Relaxed structures from a DFT study of interstitial Cu at the double Shockley stacking fault (6,2) on (0001) in SiC (P63mc); 4H polytype

They can include metastable forms, forms that only their symmetry keeps from distorting, and reference structures, such as a clean host or a free molecule. Many lattices were held, and may come from another functional. Learned potentials proposed many of the starting structures, and made any amorphous part.

A periodic cell with the fault and a point defect at one site (144 C, 1 Cu and 144 Si atoms, charge +1), relaxed in r2SCAN:
289
Lattice="9.2277 -5.3276 0 0 10.6552 0 -1.538 0.8879 30.1994" pbc="T T T"
Si 4.615 -2.664 0.012
Si 7.691 -2.664 0.012
Si 0.001 -0.001 0.012
Si 3.077 -0.001 0.012
Si 6.153 -0.001 0.012
Si 1.539 2.663 0.012
Si 4.615 2.663 0.012
Si 7.691 2.663 0.012
Si 0.001 5.327 0.012
Si 3.077 5.327 0.012
Si 6.153 5.327 0.012
Si 1.539 7.991 0.012
C 4.615 -2.665 1.896
C 7.691 -2.665 1.897
C 0.002 -0.001 1.897
C 3.077 -0.001 1.896
C 6.153 -0.001 1.896
C 1.539 2.663 1.897
C 4.615 2.663 1.896
C 7.691 2.663 1.896
C 0.002 5.327 1.896
C 3.077 5.327 1.896
C 6.153 5.327 1.896
C 1.539 7.991 1.897
Si 7.691 -4.441 2.525
Si 3.077 -1.777 2.525
Si 6.153 -1.777 2.525
Si 1.54 0.887 2.525
Si 4.615 0.887 2.525
Si 7.691 0.887 2.525
Si 0.002 3.551 2.525
Si 3.077 3.551 2.525
Si 6.153 3.551 2.525
Si 1.539 6.215 2.525
Si 4.615 6.215 2.525
Si 0.001 8.879 2.525
C 7.691 -4.44 4.417
C 3.078 -1.776 4.417
C 6.153 -1.776 4.417
C 1.54 0.887 4.417
C 4.616 0.887 4.417
C 7.691 0.888 4.417
C 0.002 3.551 4.417
C 3.078 3.551 4.417
C 6.153 3.551 4.417
C 1.54 6.215 4.417
C 4.615 6.215 4.417
C 0.002 8.879 4.417
Si 4.616 -2.664 5.036
Si 7.691 -2.664 5.036
Si 0.001 0 5.036
Si 3.078 0 5.036
Si 6.154 0 5.036
Si 1.54 2.664 5.036
Si 4.615 2.663 5.036
Si 7.691 2.663 5.036
Si 0.001 5.327 5.036
Si 3.078 5.327 5.036
Si 6.153 5.327 5.036
Si 1.539 7.991 5.036
C 4.615 -2.664 6.924
C 7.69 -2.663 6.924
C 0 0 6.925
C 3.077 0 6.925
C 6.153 0 6.924
C 1.539 2.665 6.925
C 4.615 2.664 6.924
C 7.69 2.664 6.924
C 0.001 5.329 6.924
C 3.077 5.329 6.924
C 6.152 5.328 6.924
C 1.539 7.992 6.924
Si 6.153 -3.552 7.549
Si 1.539 -0.888 7.548
Si 4.616 -0.888 7.548
Si 7.691 -0.888 7.549
Si 0 1.777 7.548
Si 3.077 1.777 7.548
Si 6.152 1.776 7.549
Si 1.539 4.442 7.548
Si 4.614 4.44 7.549
Si 7.689 4.439 7.548
Si 0.001 7.105 7.549
Si 3.077 7.105 7.549
C 6.154 -3.552 9.446
C 1.539 -0.888 9.445
C 4.617 -0.889 9.444
C 7.692 -0.888 9.446
C 0 1.777 9.445
C 3.077 1.777 9.445
C 6.151 1.775 9.446
C 1.539 4.443 9.444
C 4.613 4.44 9.446
C 7.688 4.439 9.444
C 0 7.106 9.446
C 3.077 7.106 9.446
Si 4.617 -2.664 10.061
Si 7.691 -2.663 10.062
Si 3.08 -0.001 10.056
Si 6.155 -0.001 10.061
Si 1.539 2.668 10.056
Si 4.614 2.664 10.062
Si 7.688 2.663 10.061
Si 0.001 5.331 10.061
Si 3.076 5.331 10.061
Si 6.15 5.327 10.061
Si 1.539 7.992 10.062
Si -0.002 10.654 10.055
C 3.082 -0.002 11.948
C 1.539 2.67 11.948
C -0.004 10.653 11.948
C 4.62 -2.666 11.954
C 7.691 -2.664 11.958
C 6.157 -0.003 11.954
C 4.614 2.664 11.958
C 7.685 2.662 11.954
C 0.001 5.334 11.954
C 3.076 5.334 11.954
C 6.148 5.325 11.954
C 1.539 7.993 11.958
Si 1.539 0.888 12.537
Si 3.084 -1.78 12.565
Si 6.154 -1.776 12.58
Si 4.623 0.884 12.565
Si 7.691 0.888 12.579
Si 0.001 3.561 12.565
Si 3.077 3.561 12.565
Si 6.151 3.552 12.58
Si 1.539 6.218 12.58
Si 4.615 6.216 12.579
Si 7.683 6.212 12.565
Si -0.007 8.875 12.565
C 1.539 0.888 14.392
C 6.154 -1.776 14.477
C 4.642 0.88 14.463
C 7.691 0.888 14.475
C -0.005 3.579 14.462
C 3.084 3.579 14.462
C 6.153 3.552 14.477
C 1.539 6.216 14.477
C 4.615 6.216 14.475
C 7.665 6.208 14.462
C -0.019 8.86 14.462
C 3.098 8.86 14.462
Si -0.083 1.825 15.031
Si 3.162 1.825 15.031
Si 1.539 9.669 15.031
Si 4.621 -0.891 15.103
Si 7.681 -0.877 15.106
Si 6.168 1.779 15.107
Si 1.539 4.446 15.103
Si 7.686 4.437 15.103
Si 4.625 4.451 15.106
Si -0.003 7.089 15.107
Si 3.082 7.089 15.107
Si 6.139 7.107 15.107
Cu 1.539 0.887 16.359
C 4.639 -0.902 16.995
C 7.69 -0.883 16.997
C -0.063 1.813 17.026
C 3.141 1.813 17.027
C 6.159 1.775 16.998
C 4.617 4.444 16.997
C 7.667 4.426 16.995
C 1.539 4.467 16.995
C -0.002 7.099 16.998
C 3.081 7.099 16.998
C 6.148 7.102 16.997
C 1.54 9.693 17.027
Si 7.66 -2.646 17.644
Si 6.164 0.005 17.634
Si 4.647 2.681 17.644
Si 7.691 2.652 17.634
Si -0.008 5.334 17.634
Si 3.087 5.334 17.634
Si 6.143 5.333 17.634
Si 1.54 7.955 17.645
Si 4.616 7.979 17.634
Si 3.161 -0.048 17.702
Si 1.539 2.76 17.701
Si -0.082 10.607 17.702
C 7.684 -2.66 19.525
C 3.084 -0.004 19.549
C 6.153 0.001 19.518
C 1.54 2.671 19.548
C 4.623 2.667 19.525
C 7.693 2.663 19.518
C 0.001 5.326 19.518
C 3.079 5.326 19.518
C 6.154 5.329 19.518
C 1.54 7.983 19.525
C 4.614 7.99 19.518
C -0.005 10.651 19.549
Si 7.68 -4.433 20.165
Si 6.148 -1.773 20.157
Si 1.54 0.887 20.162
Si 4.627 0.894 20.165
Si 7.691 0.887 20.154
Si -0.01 3.557 20.165
Si 3.089 3.557 20.165
Si 6.159 3.554 20.157
Si 1.54 6.209 20.157
Si 4.616 6.215 20.154
Si 0.002 8.866 20.165
Si 3.077 8.866 20.165
C 7.688 -4.438 22.04
C 6.15 -1.775 22.036
C 1.539 0.888 22.037
C 4.617 0.889 22.04
C 7.69 0.888 22.034
C -0.002 3.553 22.04
C 3.079 3.553 22.039
C 6.155 3.553 22.036
C 1.539 6.212 22.036
C 4.614 6.215 22.034
C 0.001 8.876 22.039
C 3.076 8.876 22.04
Si 6.15 -3.55 22.674
Si 4.614 -0.888 22.674
Si 7.687 -0.887 22.674
Si -0.001 1.776 22.674
Si 3.078 1.776 22.674
Si 6.155 1.777 22.674
Si 1.538 4.439 22.674
Si 4.617 4.441 22.674
Si 7.691 4.44 22.674
Si 0.001 7.1 22.674
Si 3.076 7.1 22.674
Si 1.538 9.765 22.674
C 6.151 -3.551 24.559
C 1.538 -0.888 24.558
C 4.613 -0.888 24.559
C 7.689 -0.888 24.559
C 0 1.776 24.558
C 3.076 1.776 24.558
C 6.153 1.776 24.559
C 1.538 4.439 24.559
C 4.615 4.44 24.559
C 7.69 4.44 24.559
C 0 7.102 24.559
C 3.076 7.102 24.559
Si 7.69 -4.44 25.186
Si 3.076 -1.777 25.186
Si 6.151 -1.776 25.187
Si 1.538 0.888 25.187
Si 4.614 0.888 25.186
Si 7.69 0.888 25.187
Si 0 3.552 25.187
Si 3.077 3.552 25.186
Si 6.153 3.552 25.187
Si 1.538 6.214 25.187
Si 4.614 6.215 25.187
Si 0 8.879 25.186
C 7.69 -4.44 27.067
C 3.076 -1.777 27.067
C 6.152 -1.776 27.067
C 1.538 0.887 27.067
C 4.615 0.887 27.067
C 7.69 0.887 27.067
C 0 3.551 27.067
C 3.077 3.551 27.067
C 6.153 3.551 27.067
C 1.538 6.215 27.067
C 4.614 6.215 27.067
C 0.001 8.879 27.067
Si 4.614 -2.664 27.7
Si 7.69 -2.664 27.7
Si 0.001 -0.001 27.7
Si 3.077 -0.001 27.699
Si 6.152 -0.001 27.7
Si 1.539 2.663 27.7
Si 4.615 2.663 27.7
Si 7.69 2.663 27.7
Si 0.001 5.327 27.7
Si 3.077 5.327 27.7
Si 6.152 5.327 27.7
Si 1.539 7.991 27.7
C 4.615 -2.664 29.588
C 7.691 -2.665 29.588
C 0.001 -0.001 29.588
C 3.077 -0.001 29.588
C 6.153 -0.001 29.588
C 1.539 2.663 29.588
C 4.615 2.663 29.588
C 7.691 2.663 29.588
C 0.001 5.327 29.588
C 3.077 5.327 29.588
C 6.153 5.327 29.588
C 1.539 7.991 29.588

A periodic cell with the fault and a point defect at one site (144 C, 1 Cu and 144 Si atoms, charge +1), relaxed in r2SCAN:
289
Lattice="9.2277 -5.3276 0 0 10.6552 0 -1.538 0.8879 30.1994" pbc="T T T"
Si 7.658 -2.644 0.029
Si 6.164 0.006 0.018
Si 9.219 0.007 0.018
Si 4.649 2.683 0.029
Si 7.691 2.652 0.018
Si 3.088 5.335 0.018
Si 6.142 5.333 0.018
Si 1.539 7.953 0.029
Si 4.616 7.98 0.018
Si 3.167 -0.051 0.085
Si 1.539 2.767 0.085
Si 9.14 5.276 0.085
C 4.615 -2.665 1.902
C 7.685 -2.66 1.908
C 3.086 -0.005 1.93
C 6.154 0.002 1.902
C 1.54 2.672 1.93
C 4.622 2.667 1.908
C 7.693 2.663 1.902
C 0.001 5.327 1.902
C 3.08 5.327 1.902
C 6.154 5.329 1.902
C 1.54 7.984 1.908
C -0.005 10.651 1.93
Si 6.149 -1.773 2.546
Si 1.54 0.888 2.548
Si 7.692 0.888 2.544
Si 6.159 3.555 2.546
Si 1.54 6.209 2.546
Si 4.616 6.215 2.544
Si 7.68 -4.433 2.554
Si 4.628 0.894 2.554
Si -0.01 3.559 2.554
Si 3.09 3.558 2.554
Si 0.002 8.866 2.554
Si 3.078 8.866 2.554
C 7.689 -4.438 4.435
C 6.151 -1.774 4.431
C 1.54 0.888 4.429
C 4.618 0.89 4.434
C 7.692 0.888 4.429
C -0.001 3.553 4.435
C 3.081 3.553 4.435
C 6.156 3.553 4.431
C 1.54 6.213 4.431
C 4.616 6.216 4.429
C 0.003 8.876 4.434
C 3.077 8.876 4.434
Si 4.616 -2.665 5.063
Si 7.689 -2.662 5.065
Si 0.001 0 5.062
Si 3.079 -0.001 5.062
Si 6.155 0 5.063
Si 1.54 2.665 5.062
Si 4.619 2.665 5.065
Si 7.691 2.663 5.063
Si 0.001 5.328 5.063
Si 3.079 5.329 5.063
Si 6.153 5.328 5.063
Si 1.54 7.988 5.064
C 4.615 -2.663 6.941
C 7.69 -2.662 6.942
C 0.001 0.001 6.939
C 3.077 0.001 6.939
C 6.153 0.001 6.941
C 1.539 2.665 6.939
C 4.616 2.665 6.942
C 7.69 2.664 6.941
C 0.001 5.329 6.941
C 3.077 5.329 6.941
C 6.152 5.329 6.941
C 1.539 7.991 6.942
Si 6.152 -3.551 7.577
Si 1.539 -0.887 7.575
Si 4.615 -0.887 7.575
Si 7.691 -0.887 7.577
Si 0.001 1.777 7.575
Si 3.077 1.777 7.575
Si 6.153 1.777 7.577
Si 1.539 4.441 7.576
Si 4.615 4.441 7.577
Si 7.69 4.44 7.575
Si 0.001 7.104 7.577
Si 3.077 7.104 7.577
C 6.152 -3.551 9.463
C 1.538 -0.887 9.461
C 4.614 -0.887 9.462
C 7.69 -0.887 9.463
C 0 1.777 9.461
C 3.076 1.777 9.461
C 6.152 1.777 9.463
C 1.538 4.44 9.462
C 4.614 4.441 9.463
C 7.69 4.441 9.462
C 0 7.104 9.463
C 3.076 7.104 9.463
Si 4.614 -2.663 10.089
Si 7.69 -2.663 10.089
Si 0 0.001 10.089
Si 3.076 0.001 10.089
Si 6.152 0.001 10.089
Si 1.538 2.665 10.089
Si 4.614 2.665 10.089
Si 7.69 2.665 10.089
Si 0 5.328 10.089
Si 3.076 5.328 10.089
Si 6.152 5.328 10.089
Si 1.538 7.992 10.089
C 4.614 -2.663 11.971
C 7.69 -2.663 11.971
C 0 0.001 11.971
C 3.076 0.001 11.971
C 6.152 0.001 11.971
C 1.538 2.665 11.971
C 4.614 2.664 11.971
C 7.69 2.665 11.971
C 0 5.328 11.972
C 3.076 5.328 11.971
C 6.152 5.328 11.971
C 1.538 7.992 11.971
Si 7.69 -4.439 12.598
Si 3.076 -1.775 12.598
Si 6.152 -1.775 12.598
Si 1.538 0.889 12.598
Si 4.614 0.889 12.598
Si 7.69 0.889 12.598
Si 0 3.552 12.598
Si 3.076 3.552 12.598
Si 6.152 3.552 12.598
Si 1.538 6.216 12.598
Si 4.614 6.216 12.598
Si 0 8.88 12.598
C 7.69 -4.439 14.483
C 3.076 -1.775 14.483
C 6.152 -1.775 14.483
C 1.538 0.889 14.483
C 4.614 0.889 14.483
C 7.69 0.889 14.483
C 0 3.552 14.483
C 3.076 3.552 14.483
C 6.152 3.552 14.483
C 1.538 6.216 14.483
C 4.614 6.216 14.483
C 0 8.88 14.483
Si 6.152 -3.551 15.107
Si 1.538 -0.887 15.107
Si 4.614 -0.887 15.107
Si 7.69 -0.887 15.107
Si 0 1.777 15.107
Si 3.076 1.777 15.107
Si 6.152 1.777 15.107
Si 1.538 4.44 15.107
Si 4.614 4.44 15.107
Si 7.69 4.44 15.107
Si 0 7.104 15.107
Si 3.076 7.104 15.107
C 6.152 -3.551 16.994
C 1.538 -0.887 16.994
C 4.614 -0.887 16.994
C 7.69 -0.887 16.994
C 0 1.777 16.995
C 3.076 1.777 16.994
C 6.152 1.776 16.994
C 1.538 4.44 16.994
C 4.614 4.44 16.994
C 7.69 4.44 16.994
C 0 7.104 16.994
C 3.076 7.104 16.994
Si 4.614 -2.663 17.616
Si 7.69 -2.663 17.616
Si 0 0.001 17.616
Si 3.076 0.001 17.616
Si 6.152 0.001 17.616
Si 1.538 2.665 17.616
Si 4.614 2.665 17.616
Si 7.69 2.664 17.616
Si 0 5.328 17.616
Si 3.076 5.328 17.616
Si 6.152 5.328 17.616
Si 1.538 7.992 17.616
C 4.613 -2.662 19.505
C 7.689 -2.662 19.506
C -0.001 0.001 19.506
C 3.075 0.001 19.506
C 6.151 0.001 19.505
C 1.538 2.665 19.506
C 4.613 2.665 19.505
C 7.689 2.665 19.505
C -0.001 5.329 19.506
C 3.075 5.329 19.505
C 6.151 5.329 19.506
C 1.537 7.992 19.505
Si 7.689 -4.438 20.125
Si 3.075 -1.775 20.124
Si 6.15 -1.774 20.124
Si 1.537 0.889 20.125
Si 4.613 0.89 20.124
Si 7.688 0.889 20.124
Si -0.001 3.553 20.125
Si 3.076 3.553 20.124
Si 6.151 3.553 20.124
Si 1.538 6.217 20.124
Si 4.613 6.217 20.124
Si -0.001 8.88 20.124
C 7.688 -4.439 22.016
C 3.074 -1.775 22.015
C 6.149 -1.773 22.015
C 1.537 0.889 22.017
C 4.613 0.89 22.015
C 7.688 0.889 22.015
C -0.001 3.554 22.016
C 3.077 3.554 22.016
C 6.152 3.552 22.015
C 1.538 6.217 22.015
C 4.612 6.218 22.015
C -0.001 8.879 22.016
Si 6.149 -3.549 22.637
Si 1.537 -0.888 22.637
Si 4.609 -0.884 22.637
Si 7.687 -0.886 22.637
Si -0.001 1.777 22.638
Si 3.076 1.778 22.637
Si 6.151 1.777 22.641
Si 1.539 4.442 22.637
Si 4.617 4.443 22.637
Si 7.689 4.439 22.637
Si -0.001 7.101 22.637
Si 3.075 7.105 22.641
C 6.149 -3.547 24.535
C 4.605 -0.882 24.534
C 7.685 -0.886 24.535
C 0 1.777 24.537
C 3.078 1.781 24.536
C 6.152 1.777 24.541
C 1.542 4.441 24.536
C 4.622 4.446 24.534
C 7.691 4.437 24.536
C 0 7.094 24.534
C 3.076 7.105 24.541
C 1.536 9.765 24.536
Si 6.139 -1.768 25.138
Si 1.541 0.887 25.142
Si 0 3.557 25.142
Si 3.088 3.56 25.138
Si 7.686 6.215 25.142
Si 0 8.866 25.138
Si 4.613 0.892 25.158
Si 7.688 0.887 25.158
Si 6.155 3.552 25.158
Si 1.54 6.214 25.158
Si 4.615 6.219 25.158
Si 3.073 8.88 25.158
C 6.113 -1.753 27.029
C 1.55 0.882 27.038
C 0 3.565 27.038
C 3.115 3.575 27.029
C 7.679 6.21 27.038
C 0.001 8.835 27.029
C 4.612 0.895 27.054
C 7.686 0.883 27.053
C 6.159 3.552 27.053
C 1.542 6.211 27.053
C 4.617 6.222 27.054
C 3.07 8.879 27.054
Si 7.621 -2.623 27.62
Si 1.608 2.704 27.62
Si 0.001 10.576 27.62
Si 3.083 -0.003 27.682
Si 6.144 0.012 27.686
Si 4.629 2.666 27.686
Si 7.685 2.652 27.686
Si 0.001 5.335 27.682
Si 3.085 5.34 27.686
Si 6.146 5.325 27.682
Si 1.545 7.979 27.686
Si 4.601 7.993 27.686
Cu 0.001 1.776 28.982
C 7.626 -2.626 29.606
C 3.105 -0.015 29.582
C 6.15 0.005 29.583
C 1.604 2.701 29.607
C 4.621 2.664 29.583
C 7.688 2.659 29.583
C 3.08 5.333 29.583
C 6.126 5.312 29.582
C 0.001 5.359 29.582
C 1.542 7.987 29.583
C 4.609 7.991 29.583
C 0.001 10.581 29.607

A periodic cell with the fault and a point defect at one site (144 C, 1 Cu and 144 Si atoms, charge +1), relaxed in r2SCAN:
289
Lattice="9.2277 -5.3276 0 0 10.6552 0 -1.538 0.8879 30.1994" pbc="T T T"
Si 4.615 -2.664 0.007
Si 7.691 -2.664 0.007
Si 0.001 0 0.007
Si 3.077 0 0.007
Si 6.153 0 0.007
Si 1.539 2.663 0.007
Si 4.615 2.663 0.007
Si 7.691 2.663 0.007
Si 0.001 5.327 0.007
Si 3.077 5.327 0.007
Si 6.153 5.327 0.007
Si 1.539 7.991 0.007
C 4.615 -2.665 1.893
C 7.691 -2.665 1.893
C 0.002 -0.001 1.894
C 3.077 -0.001 1.893
C 6.153 -0.001 1.893
C 1.539 2.663 1.894
C 4.615 2.663 1.893
C 7.691 2.663 1.893
C 0.002 5.327 1.893
C 3.077 5.327 1.893
C 6.153 5.327 1.893
C 1.539 7.991 1.893
Si 7.691 -4.44 2.52
Si 3.077 -1.777 2.52
Si 6.153 -1.777 2.52
Si 1.539 0.887 2.52
Si 4.615 0.887 2.52
Si 7.691 0.887 2.52
Si 0.001 3.551 2.52
Si 3.077 3.551 2.52
Si 6.153 3.551 2.52
Si 1.539 6.215 2.52
Si 4.615 6.215 2.52
Si 0.001 8.879 2.52
C 7.691 -4.441 4.415
C 3.077 -1.777 4.414
C 6.153 -1.776 4.414
C 1.539 0.887 4.415
C 4.615 0.887 4.415
C 7.691 0.887 4.414
C 0.001 3.551 4.415
C 3.078 3.551 4.415
C 6.153 3.551 4.414
C 1.539 6.215 4.415
C 4.615 6.215 4.414
C 0.001 8.878 4.414
Si 4.615 -2.664 5.031
Si 7.69 -2.664 5.031
Si 0.001 -0.002 5.031
Si 3.077 -0.002 5.031
Si 6.153 -0.001 5.031
Si 1.539 2.663 5.031
Si 4.616 2.663 5.031
Si 7.691 2.663 5.031
Si 0.001 5.328 5.031
Si 3.078 5.328 5.031
Si 6.153 5.327 5.031
Si 1.539 7.991 5.031
C 4.614 -2.664 6.921
C 7.688 -2.664 6.922
C 3.077 -0.002 6.922
C 6.153 -0.001 6.922
C 1.538 2.664 6.923
C 4.616 2.664 6.922
C 7.69 2.664 6.921
C -0.001 5.329 6.922
C 3.077 5.329 6.922
C 6.152 5.327 6.921
C 1.539 7.992 6.921
C 0 10.653 6.922
Si 1.538 -0.888 7.546
Si 4.617 -0.89 7.545
Si 7.69 -0.888 7.546
Si -0.003 1.774 7.54
Si 3.08 1.774 7.54
Si 6.155 1.774 7.545
Si 1.538 4.443 7.54
Si 4.615 4.44 7.546
Si 7.688 4.438 7.545
Si 0.001 7.106 7.545
Si 3.076 7.106 7.545
Si 6.15 7.102 7.545
C 1.538 -0.887 9.446
C 4.619 -0.891 9.443
C 7.691 -0.888 9.446
C -0.005 1.773 9.438
C 3.081 1.773 9.438
C 6.157 1.773 9.443
C 1.538 4.446 9.438
C 4.613 4.439 9.446
C 7.685 4.437 9.443
C 0.001 7.109 9.443
C 3.076 7.109 9.443
C 6.147 7.1 9.443
Si 1.538 2.664 10.024
Si 4.614 -2.664 10.066
Si 7.682 -2.668 10.051
Si 3.084 -0.005 10.051
Si 6.153 -0.001 10.066
Si 4.622 2.66 10.051
Si 7.69 2.664 10.066
Si 0 5.336 10.051
Si 3.077 5.336 10.051
Si 6.151 5.327 10.066
Si 1.538 7.993 10.066
Si -0.007 10.65 10.051
C 7.664 -2.672 11.949
C 3.097 -0.019 11.948
C 1.539 2.664 11.88
C 4.641 2.656 11.948
C -0.006 5.355 11.949
C 3.083 5.354 11.949
C -0.02 10.636 11.949
C 4.614 -2.664 11.961
C 6.153 0 11.963
C 7.69 2.664 11.961
C 6.152 5.327 11.963
C 1.538 7.992 11.963
Si 1.539 0.79 12.518
Si -0.084 3.601 12.518
Si 3.161 3.6 12.519
Si 6.138 -1.773 12.593
Si 4.62 0.885 12.589
Si 7.68 0.899 12.593
Si 6.167 3.555 12.593
Si 1.539 6.222 12.589
Si 4.624 6.226 12.593
Si 7.685 6.212 12.589
Si -0.004 8.865 12.593
Si 3.081 8.865 12.593
Cu 1.537 2.663 13.847
C 6.147 -1.777 14.484
C 1.539 0.813 14.514
C 4.639 0.873 14.481
C 7.689 0.893 14.484
C -0.064 3.589 14.513
C 3.14 3.588 14.513
C 6.158 3.551 14.484
C 1.539 6.243 14.481
C 4.617 6.22 14.484
C 7.667 6.201 14.481
C -0.003 8.875 14.484
C 3.08 8.875 14.484
Si 6.142 -3.547 15.12
Si 4.615 -0.9 15.12
Si 7.659 -0.87 15.131
Si 6.163 1.781 15.12
Si 7.69 4.427 15.12
Si 4.646 4.457 15.13
Si -0.009 7.11 15.12
Si 3.087 7.11 15.12
Si 1.539 9.731 15.131
Si -0.082 1.727 15.188
Si 3.16 1.727 15.188
Si 1.539 4.535 15.188
C 6.154 -3.551 17.004
C 4.613 -0.889 17.004
C 7.684 -0.885 17.011
C -0.005 1.771 17.035
C 3.084 1.771 17.035
C 6.153 1.777 17.004
C 1.539 4.446 17.035
C 4.622 4.443 17.011
C 7.693 4.438 17.004
C 0 7.101 17.004
C 3.079 7.101 17.004
C 1.539 9.758 17.011
Si 4.615 -2.665 17.64
Si 6.147 0.002 17.644
Si 1.54 2.663 17.648
Si 7.691 2.663 17.64
Si 6.159 5.33 17.643
Si 1.539 7.984 17.644
Si 7.68 -2.658 17.652
Si 3.077 -0.014 17.652
Si 4.626 2.67 17.652
Si -0.01 5.333 17.652
Si 3.089 5.333 17.652
Si 0.002 10.641 17.652
C 4.615 -2.665 19.521
C 7.688 -2.663 19.527
C 3.077 -0.004 19.527
C 6.15 0.001 19.523
C 1.539 2.663 19.523
C 4.618 2.665 19.527
C 7.691 2.663 19.521
C -0.002 5.328 19.526
C 3.08 5.328 19.527
C 6.156 5.328 19.523
C 1.539 7.988 19.523
C 0.002 10.651 19.527
Si 7.691 -4.44 20.156
Si 6.15 -1.775 20.156
Si 1.539 0.886 20.156
Si 4.615 0.888 20.156
Si 7.688 0.888 20.155
Si 0 3.552 20.156
Si 3.079 3.552 20.156
Si 6.156 3.553 20.156
Si 1.539 6.214 20.156
Si 4.618 6.216 20.156
Si 0.001 8.876 20.156
Si 3.077 8.876 20.156
C 7.69 -4.44 22.034
C 6.151 -1.775 22.034
C 1.538 0.888 22.034
C 4.613 0.888 22.034
C 7.689 0.888 22.034
C 0 3.552 22.034
C 3.076 3.552 22.034
C 6.153 3.552 22.034
C 1.538 6.215 22.034
C 4.615 6.216 22.034
C 0 8.878 22.034
C 3.076 8.878 22.034
Si 6.152 -3.551 22.669
Si 1.538 -0.889 22.668
Si 4.613 -0.888 22.669
Si 7.689 -0.888 22.668
Si 0 1.776 22.669
Si 3.076 1.776 22.669
Si 6.152 1.776 22.669
Si 1.538 4.439 22.669
Si 4.615 4.44 22.668
Si 7.691 4.44 22.669
Si 0 7.103 22.669
Si 3.076 7.103 22.669
C 6.152 -3.552 24.555
C 1.538 -0.888 24.555
C 4.614 -0.888 24.555
C 7.69 -0.888 24.555
C 0 1.776 24.555
C 3.076 1.776 24.555
C 6.152 1.776 24.555
C 1.538 4.44 24.555
C 4.614 4.44 24.555
C 7.69 4.44 24.555
C 0 7.103 24.555
C 3.076 7.103 24.555
Si 7.69 -4.44 25.181
Si 3.076 -1.776 25.181
Si 6.152 -1.776 25.181
Si 1.538 0.888 25.181
Si 4.614 0.888 25.181
Si 7.69 0.888 25.181
Si 0 3.552 25.181
Si 3.076 3.552 25.181
Si 6.152 3.552 25.181
Si 1.538 6.215 25.181
Si 4.614 6.215 25.181
Si 0 8.879 25.181
C 7.691 -4.44 27.063
C 3.077 -1.776 27.063
C 6.153 -1.776 27.063
C 1.539 0.888 27.063
C 4.615 0.888 27.063
C 7.69 0.888 27.063
C 0.001 3.552 27.063
C 3.077 3.552 27.063
C 6.153 3.552 27.063
C 1.539 6.215 27.063
C 4.615 6.215 27.063
C 0.001 8.879 27.063
Si 4.615 -2.664 27.694
Si 7.691 -2.664 27.694
Si 0.001 0 27.694
Si 3.077 0 27.694
Si 6.153 0 27.694
Si 1.539 2.664 27.694
Si 4.615 2.664 27.694
Si 7.691 2.664 27.694
Si 0.001 5.327 27.694
Si 3.077 5.327 27.694
Si 6.153 5.327 27.694
Si 1.539 7.991 27.694
C 4.615 -2.664 29.585
C 7.691 -2.664 29.585
C 0.001 0 29.585
C 3.077 0 29.585
C 6.153 0 29.585
C 1.539 2.663 29.585
C 4.615 2.663 29.585
C 7.691 2.663 29.585
C 0.001 5.327 29.585
C 3.077 5.327 29.585
C 6.153 5.327 29.585
C 1.539 7.991 29.585
